Relaxed structures: P4/nmm LaOBr(001) on P4/nmm LaSF(001)

1 cell of LaOBr(001) on 1 of LaSF(001), with [010] along [100]; the film is strained by −2.5% and −2.5% in the plane and +4.2% along its normal. The learned potential PET-MAD placed the film on the substrate, for up to three pairs of terminations. DFT then relaxed up to 6 Å on each side of the interface, with the rest of the substrate held and the rest of the film rigid, and the same atoms of each slab alone.

The interface (6 Br, 6 F, 12 La, 6 O and 6 S atoms), relaxed in r2SCAN+rVV10:
36
Lattice="4.0386 0 0 0 4.0386 0 0 0 56" pbc="T T F"
S 2.022 0.001 6.926
La 0.004 2.014 7.822
F 2.022 2.016 9.437
F 0.006 4.034 9.439
La 2.022 4.037 11.043
S 0 2.019 11.866
S 2.019 0 13.972
La 0 2.019 14.794
F 0 0 16.385
F 2.019 2.019 16.385
La 2.019 0 17.977
S 0 2.019 18.799
S 2.019 0 20.904
La 0.001 2.019 21.734
F 2.021 2.019 23.326
F 0.002 4.037 23.326
La 2.022 4.038 24.916
S 0.003 2.019 25.826
Br 2.022 4.035 28.046
La 0.004 2.015 29.511
O 2.024 2.016 30.758
O 0.005 4.035 30.758
La 2.024 4.035 31.999
Br 0.005 2.016 33.55
Br 2.024 4.036 35.702
La 0.005 2.016 37.245
O 2.024 2.017 38.483
O 0.005 4.035 38.484
La 2.024 4.036 39.722
Br 0.005 2.016 41.265
Br 2.024 4.036 43.417
La 0.005 2.018 44.957
O 2.03 2.019 46.201
O 0.009 4.038 46.203
La 2.025 4.037 47.443
Br 0.004 2.019 49.072

The strained slab of P4/nmm LaOBr(001) alone (6 Br, 6 La and 6 O atoms), relaxed in r2SCAN+rVV10:
18
Lattice="4.0386 0 0 0 4.0386 0 0 0 34.56" pbc="T T F"
Br 2.026 4.036 6.688
La 0.007 2.018 8.315
O 2.029 2.017 9.555
O 0.009 4.036 9.555
La 2.027 4.037 10.797
Br 0.007 2.016 12.346
Br 2.026 4.035 14.497
La 0.007 2.016 16.041
O 2.026 2.017 17.279
O 0.007 4.035 17.28
La 2.026 4.035 18.518
Br 0.007 2.016 20.061
Br 2.026 4.035 22.212
La 0.007 2.018 23.753
O 2.031 2.018 24.997
O 0.011 4.037 24.999
La 2.027 4.037 26.239
Br 0.006 2.019 27.868
